Relaxed surfaces of IrSiMo6 (Pm-3)

Miller indices refer to the conventional cell with roughly a = 4.9 Å. A slab's termination, or an adsorbate's site, needn't be the most stable one. Unless it was free, the lattice is the bulk crystal's, which may come from another functional.

A (100) slab (3 Ir, 18 Mo and 3 Si atoms), relaxed in PBEsol with the first 8 atoms held:
24
Lattice="4.9052 0 0 0 4.9052 0 0 0 28.0943" pbc="T T F"
Mo 1.251 0 12.195
Mo 3.654 0 12.195
Si 2.453 2.453 12.195
Mo 0 2.453 13.397
Ir 0 0 14.648
Mo 2.453 1.251 14.648
Mo 2.453 3.654 14.648
Mo 0 2.453 15.899
Si 2.453 2.453 7.355
Mo 1.277 0 7.474
Mo 3.629 0 7.474
Mo 0 2.453 8.302
Ir 0 0 9.735
Mo 2.453 1.256 9.787
Mo 2.453 3.65 9.787
Mo 0 2.453 10.918
Mo 1.234 0 17.129
Mo 3.671 0 17.129
Si 2.453 2.453 17.081
Mo 0 2.453 18.332
Mo 2.453 1.228 19.476
Mo 2.453 3.677 19.476
Ir 0 0 19.604
Mo 0 2.453 20.659

A (210) slab (10 Ir, 60 Mo and 10 Si atoms), relaxed in PBEsol:
80
Lattice="4.9052 0 0 0 21.9368 0 0 0 25.5484" pbc="T T F"
Ir 0 21.836 7.502
Mo 0 4.452 8.088
Mo 0 15.435 8.104
Si 2.453 3.271 8.309
Si 2.453 14.225 8.288
Mo 2.453 0.489 8.376
Mo 2.453 5.841 8.448
Mo 2.453 16.832 8.433
Mo 2.453 11.449 8.528
Mo 1.231 8.806 8.624
Mo 3.674 8.806 8.624
Mo 1.246 19.783 8.593
Mo 3.659 19.783 8.593
Mo 0 2.232 8.882
Mo 0 13.241 8.955
Ir 0 6.645 9.389
Ir 0 17.624 9.369
Mo 0 10.98 9.94
Mo 0 0.022 10.113
Mo 2.453 1.65 10.492
Mo 2.453 12.626 10.527
Mo 1.242 4.388 10.592
Mo 3.663 4.388 10.592
Mo 2.453 7.103 10.586
Mo 1.247 15.359 10.596
Mo 3.658 15.359 10.596
Mo 2.453 18.067 10.589
Si 2.453 20.865 10.636
Si 2.453 9.882 10.66
Mo 0 8.846 11.173
Mo 0 19.777 11.165
Ir 0 2.207 11.651
Ir 0 13.152 11.659
Mo 0 6.55 12.186
Mo 0 17.527 12.211
Mo 1.248 0 12.769
Mo 3.658 0 12.769
Mo 2.453 2.753 12.769
Si 2.453 5.484 12.774
Mo 2.453 8.215 12.779
Mo 1.248 10.968 12.779
Mo 3.658 10.968 12.779
Mo 2.453 13.725 12.797
Si 2.453 16.453 12.774
Mo 2.453 19.181 12.751
Mo 0 15.378 13.338
Mo 0 4.418 13.362
Ir 0 8.762 13.897
Ir 0 19.753 13.89
Mo 0 2.123 14.375
Mo 0 13.128 14.383
Si 2.453 1.087 14.888
Si 2.453 12.041 14.912
Mo 2.453 3.865 14.963
Mo 1.242 6.58 14.957
Mo 3.663 6.58 14.957
Mo 2.453 14.838 14.959
Mo 1.247 17.547 14.953
Mo 3.658 17.547 14.953
Mo 2.453 20.279 15.022
Mo 2.453 9.318 15.056
Mo 0 10.946 15.436
Mo 0 21.926 15.608
Ir 0 4.324 16.159
Ir 0 15.281 16.179
Mo 0 19.665 16.593
Mo 0 8.737 16.666
Mo 1.231 2.162 16.924
Mo 3.674 2.162 16.924
Mo 1.246 13.123 16.955
Mo 3.659 13.123 16.955
Mo 2.453 21.456 17.02
Mo 2.453 5.128 17.1
Mo 2.453 16.073 17.116
Si 2.453 7.698 17.239
Mo 2.453 10.48 17.173
Si 2.453 18.68 17.261
Mo 0 17.47 17.445
Mo 0 6.517 17.461
Ir 0 11.069 18.047

A (111) slab (4 Ir, 24 Mo and 4 Si atoms), relaxed in PBEsol with the first 12 atoms held:
32
Lattice="6.937 0 0 3.4685 6.0076 0 0 0 25.1857" pbc="T T F"
Mo 2.619 0.49 10.844
Mo 5.203 2.023 10.844
Mo 2.584 3.494 10.844
Ir 0 0 11.538
Mo 7.822 2.513 12.232
Mo 5.203 3.985 12.232
Mo 7.787 5.517 12.232
Si 3.469 2.003 12.954
Mo 1.734 0.02 13.676
Mo 6.052 1.492 13.676
Mo 2.619 4.496 13.676
Ir 6.937 4.005 14.37
Si 0 0 7.466
Mo 5.918 2.582 8.177
Mo 8.679 3.834 8.177
Mo 6.214 5.599 8.177
Ir 3.469 2.003 8.782
Mo 7.708 1.545 9.375
Mo 4.421 4.567 9.375
Mo 8.682 5.903 9.375
Si 6.937 4.005 10.17
Mo 4.313 0.498 15.065
Mo 1.743 2.023 15.065
Mo 4.349 3.487 15.065
Si 0 0 15.657
Mo 6.196 2.469 16.545
Mo 8.637 4.131 16.545
Mo 5.977 5.414 16.545
Ir 3.469 2.003 17.163
Mo 5.292 0.297 17.652
Mo 1.08 1.276 17.652
Mo 4.034 4.435 17.652

A (211) slab (6 Ir, 36 Mo and 6 Si atoms), relaxed in PBEsol:
48
Lattice="6.937 0 0 0 8.4961 0 0 0 25.6143" pbc="T T F"
Mo 4.544 7.884 7.53
Mo 2.418 3.622 7.579
Mo 1.671 0.534 7.821
Ir 6.872 2.772 7.903
Mo 5.229 4.876 7.883
Si 0.068 7.004 7.862
Mo 4.204 2.259 8.331
Mo 2.745 6.416 8.268
Mo 6.001 0.698 9.278
Mo 0.922 4.985 9.288
Ir 3.41 0.024 9.775
Mo 1.696 2.075 9.799
Mo 5.213 6.322 9.765
Si 3.467 4.27 9.853
Mo 6.082 3.538 10.337
Mo 0.81 7.814 10.334
Mo 4.333 2.145 11.29
Mo 2.625 6.393 11.309
Si 6.934 1.417 11.799
Mo 1.739 3.523 11.795
Ir 0.025 5.652 11.797
Mo 5.207 7.798 11.843
Mo 2.587 0.703 12.315
Mo 4.34 4.996 12.291
Mo 6.065 3.5 13.324
Mo 0.881 7.793 13.299
Mo 5.199 0.698 13.772
Ir 3.444 2.844 13.817
Mo 1.729 4.973 13.82
Si 3.471 7.079 13.815
Mo 0.843 2.103 14.305
Mo 6.073 6.351 14.325
Mo 2.658 0.682 15.28
Mo 4.324 4.958 15.277
Mo 5.193 2.174 15.849
Si 0.002 4.226 15.761
Mo 1.773 6.421 15.815
Ir 0.059 8.472 15.839
Mo 2.547 3.511 16.326
Mo 4.404 7.798 16.336
Mo 0.723 2.08 17.347
Mo 6.201 6.237 17.284
Mo 5.177 3.62 17.731
Ir 3.534 5.724 17.711
Si 3.401 1.492 17.752
Mo 1.798 7.962 17.794
Mo 1.05 4.874 18.035
Mo 5.861 0.612 18.084

A (201) slab (10 Ir, 60 Mo and 10 Si atoms), relaxed in PBEsol:
80
Lattice="4.9052 0 0 0 21.9368 0 0 0 25.5484" pbc="T T F"
Si 2.453 1.174 7.543
Mo 2.453 7.502 8.049
Mo 2.453 18.477 8.06
Mo 0 0.679 8.315
Ir 0 8.776 8.385
Mo 0 11.584 8.432
Ir 0 19.755 8.43
Mo 1.238 3.271 8.533
Mo 3.667 3.271 8.533
Mo 0 6.077 8.497
Mo 1.23 14.321 8.545
Mo 3.675 14.321 8.545
Mo 0 17.092 8.493
Mo 2.453 20.82 8.893
Mo 2.453 9.768 8.984
Si 2.453 5.442 9.451
Si 2.453 16.434 9.471
Mo 2.453 12.008 9.933
Mo 2.453 1.042 10.117
Mo 0 10.417 10.531
Mo 0 21.389 10.541
Ir 0 2.162 10.583
Mo 0 4.959 10.572
Mo 1.242 7.685 10.584
Mo 3.663 7.685 10.584
Ir 0 13.137 10.583
Mo 0 15.916 10.567
Mo 1.247 18.667 10.593
Mo 3.658 18.667 10.593
Mo 2.453 14.241 11.143
Mo 2.453 3.298 11.18
Si 2.453 9.875 11.655
Si 2.453 20.827 11.668
Mo 2.453 5.468 12.208
Mo 2.453 16.427 12.207
Mo 0 9.341 12.736
Mo 0 20.308 12.737
Mo 1.242 1.1 12.796
Mo 3.663 1.1 12.796
Mo 0 3.821 12.812
Ir 0 6.581 12.774
Mo 1.242 12.062 12.752
Mo 3.663 12.062 12.752
Mo 0 14.791 12.812
Ir 0 17.549 12.774
Mo 2.453 7.694 13.341
Mo 2.453 18.672 13.341
Si 2.453 3.287 13.893
Si 2.453 14.272 13.881
Mo 2.453 9.865 14.368
Mo 2.453 20.858 14.405
Ir 0 0.025 14.965
Mo 0 2.745 15.018
Mo 1.242 5.477 14.964
Mo 3.663 5.477 14.964
Mo 0 8.203 14.976
Ir 0 11 14.966
Mo 0 13.71 15.007
Mo 1.247 16.432 14.955
Mo 3.658 16.432 14.955
Mo 0 19.183 14.981
Mo 2.453 12.12 15.431
Mo 2.453 1.154 15.615
Si 2.453 7.72 16.097
Si 2.453 18.665 16.077
Mo 2.453 3.394 16.565
Mo 2.453 14.279 16.656
Mo 1.238 9.891 17.015
Mo 3.667 9.891 17.015
Mo 1.23 20.777 17.004
Mo 3.675 20.777 17.004
Mo 0 1.578 17.116
Mo 0 7.085 17.052
Ir 0 15.344 17.118
Mo 0 18.007 17.055
Ir 0 4.387 17.163
Mo 0 12.483 17.234
Mo 2.453 5.66 17.499
Mo 2.453 16.622 17.489
Si 2.453 11.988 18.006

A (110) slab (6 Ir, 36 Mo and 6 Si atoms), relaxed in PBEsol:
48
Lattice="4.9052 0 0 0 13.8741 0 0 0 24.9855" pbc="T T F"
Mo 1.221 12.2 7.558
Mo 3.684 12.2 7.558
Mo 0 0.89 8.291
Mo 2.453 2.392 8.307
Mo 2.453 9.377 8.267
Mo 0 7.946 8.392
Ir 0 10.417 8.921
Si 2.453 0.017 9.036
Si 2.453 6.925 8.999
Ir 0 3.436 9.07
Mo 2.453 4.3 9.846
Mo 0 6.08 9.849
Mo 2.453 11.214 9.917
Mo 0 13.051 9.922
Mo 1.243 1.753 10.78
Mo 3.662 1.753 10.78
Mo 1.243 8.672 10.795
Mo 3.662 8.672 10.795
Mo 0 4.329 11.624
Mo 2.453 6.083 11.579
Mo 0 11.228 11.639
Mo 2.453 12.987 11.609
Ir 0 0 12.493
Si 2.453 3.486 12.458
Ir 0 6.937 12.493
Si 2.453 10.388 12.528
Mo 0 2.646 13.347
Mo 2.453 0.887 13.376
Mo 2.453 7.791 13.406
Mo 0 9.545 13.362
Mo 1.243 5.202 14.19
Mo 3.662 5.202 14.19
Mo 1.243 12.121 14.206
Mo 3.662 12.121 14.206
Mo 0 0.823 15.063
Mo 2.453 2.66 15.068
Mo 0 7.794 15.137
Mo 2.453 9.574 15.139
Ir 0 10.438 15.916
Si 2.453 13.857 15.949
Si 2.453 6.95 15.986
Ir 0 3.457 16.065
Mo 0 5.929 16.594
Mo 2.453 4.497 16.719
Mo 2.453 11.482 16.679
Mo 0 12.984 16.695
Mo 1.221 1.675 17.428
Mo 3.684 1.675 17.428

A (321) slab (8 Ir, 48 Mo and 8 Si atoms), relaxed in PBEsol:
64
Lattice="8.4961 0 0 2.832 10.5965 0 0 0 24.4522" pbc="T T F"
Mo 3.38 8.437 7.47
Mo 5.03 5.602 7.644
Si 9.766 9.842 7.664
Mo 7.908 1.637 7.808
Ir 5.583 9.939 7.808
Mo 9.345 7.179 7.897
Mo 4.856 0.97 8.032
Mo 3.69 3.641 8.107
Mo 9.11 4.316 8.57
Mo 2.192 1.782 8.696
Ir 2.863 6.019 8.843
Mo 6.416 3.31 8.864
Si 7.159 6.016 8.944
Mo 7.787 8.669 8.939
Mo 4.929 7.796 9.223
Mo 3.534 10.448 9.333
Mo 6.323 0.566 9.906
Mo 10.644 8.549 9.984
Si 4.269 2.288 10.272
Ir 8.482 2.297 10.274
Mo 5.046 4.881 10.277
Mo 6.385 10.216 10.33
Mo 2.1 4.002 10.56
Mo 9.197 6.613 10.605
Mo 7.805 4.738 11.228
Mo 6.361 7.367 11.217
Mo 3.513 6.457 11.519
Mo 2.13 1.123 11.561
Si 4.254 9.08 11.581
Ir 8.493 9.065 11.551
Mo 7.792 0.178 11.943
Mo 6.367 2.822 11.908
Mo 4.961 0.962 12.544
Mo 3.536 3.607 12.51
Mo 9.198 2.661 12.892
Ir 5.667 5.316 12.901
Si 9.906 5.301 12.872
Mo 2.151 7.924 12.933
Mo 7.799 7.014 13.235
Mo 6.355 9.643 13.224
Mo 4.963 7.768 13.847
Mo 3.564 10.379 13.893
Mo 7.775 4.165 14.122
Ir 2.846 1.488 14.178
Si 7.059 1.496 14.181
Mo 9.114 9.5 14.175
Mo 5.005 3.219 14.547
Mo 3.516 5.832 14.468
Mo 2.13 3.933 15.119
Mo 9.231 6.585 15.23
Mo 6.374 5.712 15.513
Si 7.001 8.365 15.508
Mo 4.912 0.474 15.588
Ir 2.801 8.362 15.609
Mo 0.64 2.002 15.756
Mo 5.05 10.065 15.883
Mo 7.638 0.144 16.346
Mo 6.473 2.814 16.421
Mo 3.42 2.148 16.645
Ir 8.577 4.442 16.644
Mo 4.815 7.202 16.555
Si 4.394 4.539 16.789
Mo 9.131 8.779 16.808
Mo 2.284 5.943 16.982

A (312) slab (8 Ir, 48 Mo and 8 Si atoms), relaxed in PBEsol:
64
Lattice="8.4961 0 0 -2.832 10.5965 0 0 0 24.399" pbc="T T F"
Mo 0.736 1.18 7.633
Mo 4.698 9.095 7.552
Ir 2.715 7.51 7.721
Mo 3.692 5.075 7.823
Si -1.444 7.514 7.761
Mo 2.255 10.373 7.806
Mo 0.51 5.907 7.965
Mo -0.638 3.107 8.073
Mo 4.888 2.506 8.616
Mo 6.415 5.013 8.632
Ir 2.85 0.753 8.846
Si 7.063 0.773 8.937
Mo 2.251 3.511 8.884
Mo 0.77 8.779 8.938
Mo 4.953 6.941 9.238
Mo -2.141 9.624 9.199
Mo 2.08 6.26 9.923
Mo 3.534 8.884 9.97
Ir 0.024 4.566 10.199
Mo 0.729 1.913 10.254
Si 4.268 4.547 10.28
Mo -0.673 7.238 10.266
Mo 6.343 2.825 10.516
Mo 4.994 0.174 10.598
Mo 3.526 2.091 11.182
Mo -0.689 10.038 11.215
Mo 7.817 0.382 11.511
Ir 5.668 8.283 11.529
Mo 6.393 5.658 11.553
Si 1.411 8.333 11.552
Mo 2.142 3.97 11.843
Mo 3.528 6.609 11.866
Mo -0.696 3.231 12.533
Mo 0.69 5.87 12.556
Si 1.421 1.507 12.847
Mo 4.935 4.182 12.846
Ir 5.66 1.557 12.87
Mo 3.511 9.457 12.888
Mo -0.694 7.749 13.217
Mo 0.689 10.398 13.184
Mo -2.161 9.665 13.801
Mo 4.986 7.014 13.883
Mo 3.505 2.601 14.133
Si 7.06 5.293 14.119
Mo 2.103 7.927 14.145
Ir 2.808 5.273 14.201
Mo 7.794 0.956 14.429
Mo 0.752 3.579 14.476
Mo 4.973 0.216 15.2
Mo 6.375 2.899 15.161
Mo 2.062 1.06 15.461
Mo 0.581 6.329 15.515
Si 4.265 9.066 15.462
Ir -0.018 9.087 15.553
Mo 4.914 4.827 15.767
Mo 6.441 7.334 15.783
Mo 3.47 6.733 16.326
Mo 2.323 3.933 16.434
Si 4.276 2.326 16.638
Mo -0.859 4.765 16.576
Mo -2.255 10.063 16.593
Ir 0.117 2.33 16.678
Mo 6.63 0.744 16.847
Mo 2.097 8.659 16.766

A (221) slab (14 Ir, 84 Mo and 14 Si atoms), relaxed in PBEsol:
112
Lattice="10.9684 0 0 -4.3874 13.1621 0 0 0 26.0587" pbc="T T F"
Mo 6.196 2.722 7.525
Ir 8.825 2.905 7.506
Mo 0.575 2.6 7.57
Mo 5.269 0.019 7.994
Mo 3.152 6.486 8.084
Si 1.198 0.276 8.193
Mo 3.366 2.139 8.217
Mo 7.792 5.435 8.189
Si -1.118 6.925 8.251
Mo 5.506 12.158 8.26
Mo 0.962 8.797 8.385
Mo 7.524 0.713 8.62
Mo 5.372 7.265 8.66
Mo -0.513 4.319 8.948
Mo 5.004 4.265 8.883
Ir 2.143 4.367 8.892
Mo 2.901 10.949 8.859
Mo -2.678 10.906 9.029
Ir 0.011 11.017 8.975
Mo 9.843 1.388 9.401
Mo 7.592 8.037 9.388
Mo 5.533 10.085 9.649
Mo 1.093 6.805 9.714
Si 3.299 8.513 9.692
Mo 3.269 0.269 9.751
Mo 7.706 3.51 9.787
Si 5.497 1.836 9.875
Mo -1.159 8.763 10.138
Mo 1.036 2.143 10.22
Ir 6.587 5.817 10.52
Mo -1.606 5.812 10.606
Mo 3.866 5.839 10.589
Mo -3.792 12.369 10.567
Mo 1.66 12.375 10.576
Ir 4.366 12.388 10.585
Mo 3.297 2.954 10.972
Mo 1.102 9.521 10.977
Mo 7.69 1.651 11.413
Si 9.877 3.27 11.404
Mo 1.091 4.923 11.392
Mo 5.46 8.277 11.357
Si 7.651 9.86 11.378
Mo -1.087 11.52 11.415
Mo 5.469 3.652 11.82
Mo 3.278 10.228 11.778
Ir 2.217 0.735 12.22
Mo 4.951 0.695 12.22
Ir -0.013 7.331 12.181
Mo 2.735 7.293 12.171
Mo 8.182 7.313 12.215
Mo 10.424 0.731 12.255
Mo 7.69 4.391 12.648
Mo 5.496 10.975 12.637
Mo 1.098 3.121 13.023
Si 3.291 4.753 13.029
Mo 5.483 6.385 13.035
Mo -1.104 9.714 12.991
Si 1.097 11.334 13.029
Mo 3.298 12.954 13.068
Mo -1.109 5.115 13.411
Mo -3.303 11.693 13.421
Mo 9.367 2.193 13.844
Mo 1.63 8.811 13.838
Ir 4.364 8.771 13.839
Mo 7.126 8.775 13.804
Mo 3.846 2.213 13.888
Ir 6.594 2.175 13.878
Mo 1.113 5.854 14.239
Mo -1.084 12.44 14.281
Mo -1.109 7.855 14.646
Mo 3.281 11.148 14.644
Mo 1.121 1.229 14.702
Mo 5.49 4.583 14.666
Si 7.673 6.236 14.655
Si 5.511 12.808 14.681
Mo 3.284 6.552 15.087
Mo 1.092 13.147 15.082
Ir -0.006 3.689 15.538
Mo 2.715 3.666 15.47
Mo 8.187 3.694 15.453
Ir -2.172 10.28 15.474
Mo 0.534 10.293 15.482
Mo 5.986 10.299 15.491
Mo 5.545 7.363 15.839
Mo 7.74 0.743 15.921
Si 1.085 7.67 16.184
Mo 5.488 2.701 16.345
Mo -1.125 5.996 16.272
Mo 3.312 9.237 16.308
Si 3.282 0.993 16.367
Mo -3.339 12.583 16.41
Mo 9.958 1.469 16.67
Mo 7.706 8.118 16.658
Mo 4.872 11.762 17.03
Mo 7.094 5.187 17.11
Ir 2.183 11.651 17.084
Ir 4.438 5.139 17.167
Mo 1.577 5.241 17.175
Mo -0.707 11.719 17.2
Mo 1.209 2.24 17.399
Mo -0.943 8.793 17.438
Mo 5.619 0.709 17.674
Si 7.7 2.581 17.808
Mo 3.215 7.367 17.841
Mo -3.312 10.51 17.798
Mo -1.211 4.071 17.87
Si 5.383 9.23 17.866
Mo 3.429 3.02 17.975
Mo 1.312 9.487 18.065
Mo 0.385 6.784 18.534
Mo 6.006 6.906 18.488
Ir 8.725 6.601 18.553
